Relaxed surfaces of ZnGeAsP (I212121)

Miller indices refer to the conventional cell with roughly a = 5.6 Å, b = 5.6 Å, c = 11.1 Å. A slab's termination, or an adsorbate's site, needn't be the most stable one. Unless it was free, the lattice is the bulk crystal's, which may come from another functional.

A (001) slab (12 As, 12 Ge, 12 P and 12 Zn atoms), relaxed in r2SCAN:
48
Lattice="5.5744 0 0 0 11.0686 0 0 0 30.4022" pbc="T T F"
As 2.289 1.895 6.876
As 0.454 3.585 6.865
Ge 4.167 2.739 8.307
Ge 4.845 8.872 8.545
Zn 1.659 0.337 8.598
Zn 1.124 5.114 8.591
P 5.463 6.873 9.595
P 5.43 1.329 9.738
P 2.909 4.156 9.731
P 2.87 9.67 9.672
Zn 1.359 2.765 10.949
Zn 1.375 8.294 10.901
Ge 4.156 5.569 11.078
Ge 4.118 11.065 11.114
As 5.548 4.137 12.449
As 2.734 6.97 12.448
As 5.553 9.638 12.443
As 2.72 1.414 12.476
Zn 4.143 2.773 13.912
Ge 1.358 5.537 13.855
Zn 4.147 8.31 13.922
Ge 1.344 11.062 13.867
P 5.56 1.384 15.201
P 2.71 4.153 15.197
P 0.001 6.918 15.201
P 2.71 9.682 15.205
Ge 1.344 2.774 16.535
Zn 4.147 5.525 16.481
Ge 1.358 8.299 16.547
Zn 4.143 11.063 16.49
As 2.72 1.353 17.926
As 5.553 4.197 17.959
As 2.734 6.866 17.954
As 5.548 9.699 17.953
Ge 4.118 2.771 19.288
Ge 4.156 8.267 19.324
Zn 1.359 0.002 19.453
Zn 1.375 5.541 19.501
P 5.43 1.438 20.665
P 2.87 4.166 20.731
P 2.909 9.68 20.671
P 5.463 6.963 20.807
Zn 1.659 2.43 21.805
Zn 1.124 8.722 21.811
Ge 4.845 4.964 21.857
Ge 4.167 0.028 22.096
As 2.289 0.873 23.526
As 0.454 10.25 23.537

A (001) slab (6 As, 6 Ge, 6 P and 6 Zn atoms), relaxed in r2SCAN with the first 8 atoms held:
24
Lattice="5.5343 0 0 0 5.5744 0 0 0 29.0011" pbc="T T F"
As 1.402 0 12.457
As 4.133 2.787 12.457
Ge 0 1.394 13.858
Zn 2.767 4.181 13.921
P 4.151 0.045 15.201
P 1.384 2.742 15.201
Ge 2.767 1.394 16.544
Zn 0 4.181 16.481
As 1.896 0.563 7.037
As 3.635 2.222 7.039
Ge 2.766 4.181 8.332
Zn 0 1.394 8.417
P 1.339 2.878 9.707
P 4.193 5.484 9.706
Zn 2.768 1.394 10.94
Ge 5.534 4.181 11.077
As 4.186 2.776 17.918
As 1.372 5.573 17.986
Ge 2.804 4.136 19.343
Zn 5.514 1.437 19.433
P 1.293 2.98 20.72
P 4.138 5.526 20.721
Zn 2.205 0.996 21.465
Ge 0.436 4.775 22.03

A (110) slab (6 As, 6 Ge, 6 P and 6 Zn atoms), relaxed in r2SCAN with the first 8 atoms held:
24
Lattice="6.7481 0 0 -2.1763 6.3876 0 0 0 23.8029" pbc="T T F"
As 5.092 2.4 10.923
Zn 0.67 3.134 10.91
As 0.615 5.573 10.897
Ge 2.904 6.365 10.91
P 4.006 5.598 12.842
Ge 1.651 0 12.874
P 1.684 2.352 12.905
Zn 3.886 3.23 12.874
As 0.514 5.664 6.59
As 5.006 2.526 6.852
Zn 4.755 0.149 7.449
Ge 0.374 3.523 7.45
Zn -0.499 6.353 8.806
P 1.732 2.367 8.91
Ge 3.931 3.209 8.924
P 4.004 5.561 9.002
Ge 0.585 3.155 14.839
As 5.063 2.3 14.865
As 0.621 5.576 14.854
Zn 2.978 6.224 14.91
Zn 1.259 0.177 16.437
Ge 3.671 3.499 16.392
P 1.609 2.512 16.828
P 3.81 5.611 17.088

A (013) slab (16 As, 16 Ge, 16 P and 16 Zn atoms), relaxed in r2SCAN:
64
Lattice="5.5343 0 0 0 20.0028 0 0 0 26.1739" pbc="T T F"
As 2.131 19.149 7.352
P 4.043 4.735 7.586
P 1.405 15.061 7.759
Ge 4.895 6.914 7.963
As 1.193 10.915 8.1
Ge 2.681 16.96 8.126
Zn 5 2.775 8.321
Zn 2.425 12.991 8.429
As 3.959 0.47 8.494
P 1.435 6.98 8.99
Zn 2.548 9.139 9.018
Zn 0.245 18.954 9.101
Ge 2.658 5.007 9.422
P 4.423 17.08 9.566
Ge 0.121 15.123 9.729
As 1.322 2.995 9.926
As 4.24 13.191 10.026
Ge 0.158 11.242 10.248
Ge 2.813 1.134 10.558
P 4.229 9.407 10.661
Zn 5.515 7.427 10.882
P 1.432 19.351 11.066
As 4.135 5.414 11.344
Zn 2.855 17.481 11.361
As 1.501 15.485 11.69
Zn 0.008 3.5 11.93
Zn 2.906 13.517 12.067
P 1.464 11.629 12.208
P 4.176 1.629 12.403
Ge 2.855 9.774 12.537
As 1.425 7.804 12.833
Ge 0.021 19.781 12.878
Ge 2.788 5.851 13.296
As 4.192 17.829 13.341
Ge 0.088 15.859 13.637
P 1.409 4 13.77
P 4.232 14.003 13.966
Zn 0.138 12.115 14.107
Zn 2.775 2.13 14.244
As 4.268 10.148 14.484
As 1.368 0.215 14.83
Zn 0.087 8.151 14.813
P 4.2 6.282 15.108
Zn 2.748 18.205 15.292
P 1.462 16.225 15.512
Ge 0.045 4.496 15.616
Ge 2.926 14.39 15.926
As 1.473 12.442 16.147
As 4.089 2.635 16.248
Ge 2.888 10.51 16.445
P 1.656 8.552 16.608
Ge 5.425 0.623 16.752
Zn 3.013 6.678 17.072
Zn 5.315 16.494 17.156
P 4.202 18.652 17.184
As 1.192 5.159 17.679
Zn 5.192 12.641 17.745
Zn 2.233 2.854 17.853
Ge 5.449 8.672 18.048
As 3.96 14.717 18.074
Ge 2.128 18.719 18.211
P 4.172 10.571 18.415
P 1.276 0.894 18.588
As 4.898 6.483 18.822

A (102) slab (12 As, 12 Ge, 12 P and 12 Zn atoms), relaxed in r2SCAN:
48
Lattice="5.5744 0 0 0 15.5872 0 0 0 23.8123" pbc="T T F"
As 2.691 3.026 6.635
P 2.866 6.778 6.902
As 2.703 10.651 6.883
P 2.635 14.547 6.856
Zn 3.74 0.938 7.365
Ge 3.902 4.796 7.491
Zn 3.933 12.726 7.468
Ge 3.902 8.702 7.561
Ge 1.515 14.554 8.846
As 0.095 0.964 8.89
Zn 1.589 2.919 8.911
Zn 1.434 6.689 8.863
P 0.061 4.785 9.024
Ge 1.469 10.764 8.998
P 0.115 12.653 8.99
As 0.124 8.728 9.075
Ge 4.294 0.938 10.92
P 2.924 2.865 10.891
As 2.871 6.769 10.868
P 2.825 10.684 10.936
Zn 4.264 12.579 10.89
As 2.842 14.573 10.916
Ge 4.275 4.789 10.961
Zn 4.234 8.791 11.08
Zn 1.447 2.8 12.732
P 0.038 0.907 12.876
As 0.084 4.822 12.945
Ge 1.488 6.801 12.851
P 0.137 8.726 12.922
Ge 1.507 10.653 12.892
As 0.054 12.605 12.896
Zn 1.477 14.599 12.923
As 2.912 2.863 14.737
Ge 4.256 0.826 14.814
P 2.848 6.806 14.788
P 2.903 14.525 14.822
Zn 4.222 4.902 14.95
Zn 4.377 8.672 14.901
As 2.882 10.627 14.923
Ge 4.302 12.624 14.967
Ge 1.115 2.889 16.252
Ge 1.114 6.795 16.321
Zn 1.146 14.452 16.344
Zn 0.953 10.653 16.447
As 5.49 0.94 16.93
P 0.079 4.813 16.91
P 5.422 12.631 16.956
As 5.478 8.565 17.177

A (211) slab (10 As, 10 Ge, 10 P and 10 Zn atoms), relaxed in r2SCAN with the first 15 atoms held:
40
Lattice="6.7481 0 0 -0.1261 10.3764 0 0 0 25.7483" pbc="T T F"
P 2.742 4.078 10.886
Ge 3.836 9.985 11.214
As 1.673 0.337 11.525
Ge 2.709 6.244 11.805
P 0.493 6.963 12.133
Zn 1.728 2.599 12.436
As 6.15 3.284 12.703
Zn 0.372 9.166 13
P 4.918 9.991 13.303
Ge 6.139 5.521 13.631
As 3.849 6.249 13.943
Ge 5.011 1.78 14.223
P 2.795 2.499 14.551
Zn 3.904 8.511 14.854
As 1.578 9.196 15.12
Ge 5.075 5.758 7.024
P 2.759 5.539 7.236
As 1.455 1.909 7.633
P 0.225 8.6 8.239
Zn 3.584 1.291 8.311
Zn 2.23 7.525 8.383
Ge 1.686 4.133 8.753
As 6.102 4.785 9.023
Ge 0.622 0.239 9.294
P 5.193 1.069 9.855
Zn 6.248 7.105 9.935
As 3.864 7.756 10.249
Zn 4.947 3.345 10.566
Zn 2.774 4.679 15.534
P 0.537 5.533 15.761
Ge 1.705 0.979 16.131
As 6.124 1.869 16.437
Ge 0.553 7.718 16.65
Zn 5.709 4.281 16.907
P 5.126 8.448 16.938
Zn 4.676 0.245 17.475
Ge 3.667 7.028 17.91
As 3.611 4.706 17.973
P 2.528 0.363 18.307
As 1.835 8.446 18.706

A (012) slab (12 As, 12 Ge, 12 P and 12 Zn atoms), relaxed in r2SCAN:
48
Lattice="5.5343 0 0 0 15.6443 0 0 0 23.8476" pbc="T T F"
As 3.957 11.699 6.724
As 4.165 3.904 6.772
P 4.127 7.791 6.763
P 4.094 0.142 7.026
Zn 5.249 9.769 7.417
Zn 5.159 13.68 7.377
Ge 5.169 5.978 7.478
Ge 5.316 1.985 7.601
Zn 2.885 7.954 8.816
Ge 2.921 11.738 8.879
Ge 2.808 0.019 8.984
Zn 2.875 3.915 8.973
As 1.487 5.92 9.003
P 1.484 9.858 8.979
As 1.44 13.684 8.975
P 1.518 1.994 9.064
As 4.238 0.045 10.949
P 4.251 4.03 10.927
As 4.22 7.896 10.902
Ge 0.101 9.884 10.899
P 4.22 11.764 10.883
Zn 0.049 2.078 10.965
Ge 0.104 5.926 11.021
Zn 0.104 13.667 11.028
Ge 2.871 4.005 12.827
Zn 2.871 11.909 12.819
Ge 2.868 0.048 12.949
As 1.453 2.036 12.945
P 1.483 5.901 12.92
Zn 2.816 7.854 12.883
As 1.471 9.886 12.898
P 1.453 13.812 12.965
As 4.254 4.011 14.844
P 4.285 7.938 14.783
P 4.251 0.074 14.868
Zn 0.107 6.017 14.874
Ge 0.041 9.913 14.864
As 4.207 11.892 14.872
Zn 0.118 1.978 15.031
Ge 0.154 13.838 14.969
Ge 2.549 7.946 16.247
Zn 2.482 0.162 16.431
Ge 2.402 3.954 16.37
Zn 2.392 11.895 16.471
P 1.327 9.789 16.822
P 1.36 2.14 17.085
As 1.398 6.028 17.075
As 1.19 13.877 17.124

A (011) slab (12 As, 12 Ge, 12 P and 12 Zn atoms), relaxed in r2SCAN with the first 22 atoms held:
48
Lattice="6.7481 0 0 2.2093 10.0952 0 0 0 28.8502" pbc="T T F"
Zn 1.633 3.768 11.36
Zn 6.112 8.816 11.36
As 5.108 0.76 11.94
As 2.839 5.808 11.94
Zn 0.686 0.308 12.52
Zn 5.165 5.356 12.52
P 1.754 2.305 13.222
P 6.232 7.353 13.222
Ge 3.97 1.785 13.817
Ge 1.7 6.832 13.817
As 5.11 3.834 14.425
As 2.841 8.882 14.425
Ge 7.4 3.327 15.033
Ge 5.13 8.374 15.033
P 4.003 0.283 15.628
P 1.733 5.33 15.628
Zn 3.935 4.803 16.331
Zn 8.414 9.851 16.331
As 0.663 1.795 16.91
As 5.141 6.843 16.91
Zn 2.989 1.344 17.49
Zn 7.467 6.391 17.49
As 4.575 8.866 7.135
Zn 6.835 9.505 8.025
P 6.068 1.284 8.107
Zn 2.378 4.91 8.131
P 4.215 6.692 8.242
Ge 6.55 5.601 8.7
Ge 1.473 0.506 8.759
As 2.727 2.714 9.31
As 7.378 7.734 9.55
Ge 5.091 2.286 9.992
Ge 2.948 7.434 10.156
P 6.143 4.295 10.641
P 3.94 9.416 10.751
P 1.854 8.389 18.098
P 3.946 3.382 18.182
Ge 6.126 2.785 18.762
Ge 3.998 7.856 18.803
As 7.326 4.801 19.347
As 5.372 9.821 19.517
Ge 7.802 9.331 20.048
Ge 2.786 4.004 20.182
Zn 1.86 1.482 20.579
P 6.274 1.426 20.67
P 3.644 6.387 20.695
Zn 6.413 6.351 20.977
As 1.741 7.607 21.769

A (121) slab (10 As, 10 Ge, 10 P and 10 Zn atoms), relaxed in r2SCAN with the first 14 atoms held:
40
Lattice="6.7481 0 0 0.0931 10.3337 0 0 0 25.7294" pbc="T T F"
As 0.613 7.023 10.916
Ge 1.651 1.119 11.205
P 6.183 0.377 11.476
Ge 0.602 4.778 11.825
As 5.06 4.04 12.114
Zn 6.155 8.533 12.405
P 3.953 7.733 12.768
Zn 5.115 1.79 13.053
As 2.789 1.115 13.344
Ge 3.92 5.545 13.633
P 1.704 4.802 13.904
Ge 2.871 9.203 14.253
As 0.582 8.466 14.542
Zn 1.583 2.624 14.833
Ge 3.074 5.503 7.085
As 0.633 5.579 7.093
P 5.989 9.102 7.769
As 4.946 2.498 8.08
Zn 1.35 9.637 8.23
Zn 0.273 3.582 8.5
Ge 6.204 6.933 8.747
P 3.978 6.273 9.103
Ge 5.195 0.459 9.302
Zn 4.017 3.973 9.832
As 3.032 9.946 9.8
P 1.732 3.312 10.351
Zn 2.932 7.639 10.648
P 6.157 1.789 15.072
Zn 0.727 6.234 15.528
As 5.133 5.546 15.802
Ge 6.196 10.061 16.144
P 3.923 9.158 16.384
Ge 5.21 3.245 16.573
As 2.972 2.502 16.949
Zn 3.484 6.857 16.96
Zn 2.342 0.254 17.476
Ge 1.508 4.059 17.878
P 1.44 6.284 17.86
As 0.123 0.399 18.428
P 6.434 2.761 18.554

A (100) slab (8 As, 8 Ge, 8 P and 8 Zn atoms), relaxed in r2SCAN:
32
Lattice="5.5744 0 0 0 10.9748 0 0 0 25.0446" pbc="T T F"
As 0.756 3.079 6.977
P 2.434 4.763 7.012
Ge 1.833 1.232 8.439
Ge 4.26 3.972 8.393
Zn 1.635 6.315 8.543
Zn 3.664 10.437 8.739
As 2.727 8.278 9.565
P 0.111 0.157 9.716
P 5.422 5.515 9.753
As 2.921 2.73 9.977
Zn 1.404 4.256 11.097
Ge 4.11 6.899 11.091
Ge 1.318 9.651 11.077
Zn 4.291 1.279 11.277
P 2.743 0.007 12.519
P 2.831 5.495 12.526
As 5.492 8.284 12.486
As 0.082 2.796 12.559
Zn 1.283 6.766 13.768
Zn 4.17 9.744 13.948
Ge 1.464 1.412 13.954
Ge 4.256 4.164 13.967
As 2.653 8.217 15.067
P 0.153 0.027 15.291
P 5.463 5.645 15.329
As 2.847 2.791 15.48
Zn 1.911 4.95 16.305
Zn 3.939 0.827 16.502
Ge 3.742 6.72 16.606
Ge 1.315 9.46 16.652
P 3.141 10.251 18.032
As 4.818 8.566 18.068

A (103) slab (8 As, 8 Ge, 8 P and 8 Zn atoms), relaxed in r2SCAN with the first 12 atoms held:
32
Lattice="5.5744 0 0 -2.7872 9.9512 0 0 0 25.7512" pbc="T T F"
Ge 1.394 4.484 10.736
As 0 6.426 11.132
Zn 1.394 8.372 11.6
P 2.742 0.281 11.905
Zn 4.181 2.141 12.209
As 2.787 4.087 12.678
Ge -1.394 6.029 13.074
P 2.832 7.924 13.431
Ge -1.394 9.818 13.788
As 0 1.809 14.184
Zn 1.394 3.755 14.652
P -0.045 5.615 14.957
P 0.011 7.162 7.181
Ge 0.706 4.977 7.513
As 2.624 1.021 7.867
Ge 1.079 8.937 8.122
Zn 3.943 2.862 8.748
P 2.702 4.879 8.803
Zn -1.391 6.687 9.121
As 2.86 8.685 9.631
Ge 1.42 0.736 10.005
P 0.037 2.591 10.347
Zn 1.424 7.432 15.296
As -0.042 9.37 15.793
Ge 4.198 1.414 16.217
P 2.936 3.351 16.437
Ge -1.288 5.262 16.887
As 2.481 6.841 17.429
Zn -1.983 9.242 17.413
Zn 1.108 3.095 17.879
P -0.246 1.186 18.2
As 0.621 5.452 18.542

A (010) slab (8 As, 8 Ge, 8 P and 8 Zn atoms), relaxed in r2SCAN:
32
Lattice="5.5343 0 0 0 10.9748 0 0 0 25.0888" pbc="T T F"
As 4.546 7.425 6.878
P 0.701 5.735 7.099
Ge 5.059 4.04 8.421
Ge 2.687 6.655 8.392
Zn 5.142 9.138 8.52
Zn 3.41 2.11 8.713
P 4.223 0.049 9.68
As 1.325 2.893 9.674
As 1.472 8.282 9.739
P 3.994 5.467 9.925
Ge 0.111 1.353 11.102
Zn 5.504 6.831 11.093
Ge 2.817 9.726 11.123
Zn 2.634 4.192 11.272
P 1.474 0.064 12.479
As 4.148 2.753 12.531
P 1.293 5.551 12.61
As 4.153 8.24 12.558
Zn 0.133 9.679 13.817
Zn 2.797 1.343 13.996
Ge 5.484 4.239 13.966
Ge 2.656 6.84 13.987
P 4.307 10.954 15.164
As 1.295 2.794 15.349
P 4.079 5.536 15.409
As 1.443 8.38 15.415
Zn 4.891 7.598 16.376
Zn 3.16 3.651 16.568
Ge 0.08 1.167 16.697
Ge 3.242 9.528 16.667
P 2.066 0.247 17.99
As 3.756 1.937 18.211

A (114) slab (10 As, 10 Ge, 10 P and 10 Zn atoms), relaxed in r2SCAN with the first 16 atoms held:
40
Lattice="7.8551 0 0 3.8708 9.5818 0 0 0 24.0868" pbc="T T F"
Zn 6.866 1.538 10.286
Ge 2.939 1.574 10.338
As 2.937 3.996 10.355
As 6.839 3.976 10.369
Ge 8.816 4.788 11.51
P 8.833 7.141 11.505
P 4.842 7.193 11.468
Zn 4.888 4.824 11.562
Zn 6.838 7.9 12.536
As 2.94 0.756 12.618
As 6.893 0.777 12.604
Ge 10.765 7.936 12.587
P 8.798 3.973 13.718
Zn 0.989 1.605 13.811
Ge 4.917 1.569 13.76
P 4.934 3.922 13.754
P 8.683 4.176 6.691
P 4.944 4.089 6.908
Ge 4.025 2.111 7.364
Zn 1.444 2.149 7.463
As 6.733 7.219 7.818
Zn 2.798 4.743 7.887
Ge 6.899 4.773 8.05
As 10.628 7.069 8.548
P 4.866 0.883 9.214
Ge 4.91 7.938 9.217
Zn 8.531 8.1 9.196
P 0.994 0.729 9.271
Zn 2.912 4.651 14.824
As 6.677 7.093 14.849
Ge 6.921 4.67 14.887
As 2.913 7.114 14.899
Zn 8.694 8.143 15.539
P 0.89 0.484 15.953
P 4.792 0.871 16.036
Ge 4.822 7.699 16.374
Ge 2.651 1.755 16.578
Zn 6.921 1.784 16.622
As 2.161 3.974 17.181
As 7.531 4.023 17.218

A (101) slab (12 As, 12 Ge, 12 P and 12 Zn atoms), relaxed in r2SCAN with the first 24 atoms held:
48
Lattice="6.7481 0 0 -2.1433 10.1534 0 0 0 29.4238" pbc="T T F"
Zn 1.616 0.797 11.252
Zn 3.919 5.874 11.252
P 0.602 2.836 11.912
P 2.905 7.913 11.912
Zn 5.148 2.256 12.571
Zn 0.703 7.332 12.571
As 3.974 4.319 13.131
As -0.472 9.396 13.131
Ge 1.684 3.827 13.751
Ge 3.986 8.904 13.751
P 5.028 0.731 14.382
P 0.582 5.808 14.382
Ge 2.811 0.255 15.013
Ge 5.114 5.332 15.013
As 1.673 2.302 15.634
As 3.975 7.378 15.634
Zn 6.095 1.826 16.194
Zn 1.649 6.903 16.194
P 5.081 3.866 16.853
P 0.635 8.942 16.853
Zn 2.879 3.285 17.512
Zn -1.567 8.362 17.512
As 6.15 0.271 18.072
As 1.704 5.348 18.072
P 3.145 1.137 7.276
As 1.636 9.104 7.936
Zn 0.973 1.469 8.03
As -0.455 3.402 8.022
Ge 4.068 2.698 8.864
Ge -0.231 8.177 9.216
P 2.946 4.762 9.291
P -1.712 9.87 9.474
Ge 0.794 4.221 9.962
Ge 2.849 9.439 10.139
As -0.438 6.282 10.626
As 3.942 1.307 10.812
Ge -0.541 4.836 18.714
Ge 1.731 9.863 18.722
P 2.693 1.716 19.321
P 5.01 6.781 19.282
Ge 0.451 1.329 20.026
Ge 2.937 5.907 20.099
Zn 3.912 3.298 20.497
As 1.686 8.109 20.582
As -0.462 3.515 20.777
Zn -0.756 8.245 20.795
Zn 3.346 9.328 21.647
P 0.751 0.024 21.959

A (011) slab (12 As, 12 Ge, 12 P and 12 Zn atoms), relaxed in r2SCAN with the first 24 atoms held:
48
Lattice="6.7481 0 0 2.2093 10.0952 0 0 0 29.4297" pbc="T T F"
Zn 1.633 3.768 11.36
Zn 6.112 8.816 11.36
As 5.108 0.76 11.94
As 2.839 5.808 11.94
Zn 0.686 0.308 12.52
Zn 5.165 5.356 12.52
P 1.754 2.305 13.222
P 6.232 7.353 13.222
Ge 3.97 1.785 13.817
Ge 1.7 6.832 13.817
As 5.11 3.834 14.425
As 2.841 8.882 14.425
Ge 7.4 3.327 15.033
Ge 5.13 8.374 15.033
P 4.003 0.283 15.628
P 1.733 5.33 15.628
Zn 3.935 4.803 16.331
Zn 8.414 9.851 16.331
As 0.663 1.795 16.91
As 5.141 6.843 16.91
Zn 2.989 1.344 17.49
Zn 7.467 6.391 17.49
P 4.056 3.341 18.193
P 8.535 8.388 18.193
As 4.585 9.073 7.208
Zn 6.807 9.701 7.967
P 4.105 6.909 8.14
P 6.108 1.356 8.179
Ge 1.518 0.626 8.904
As 2.651 2.813 9.228
Ge 5.947 6.067 9.288
As 7.433 7.865 9.434
Ge 4.902 2.254 9.977
Ge 2.93 7.419 10.154
P 6.115 4.238 10.638
P 3.926 9.38 10.79
Ge 6.228 2.829 18.792
Ge 3.981 7.824 18.805
As 7.492 4.826 19.385
As 5.249 9.88 19.423
Ge 7.58 9.452 20.094
Ge 2.917 3.911 20.163
Zn 1.781 1.443 20.624
P 4.041 6.1 20.558
P 6.21 1.499 20.717
Zn 6.371 6.289 20.956
Zn 2.462 7.175 21.721
As 7.225 8.214 22.196
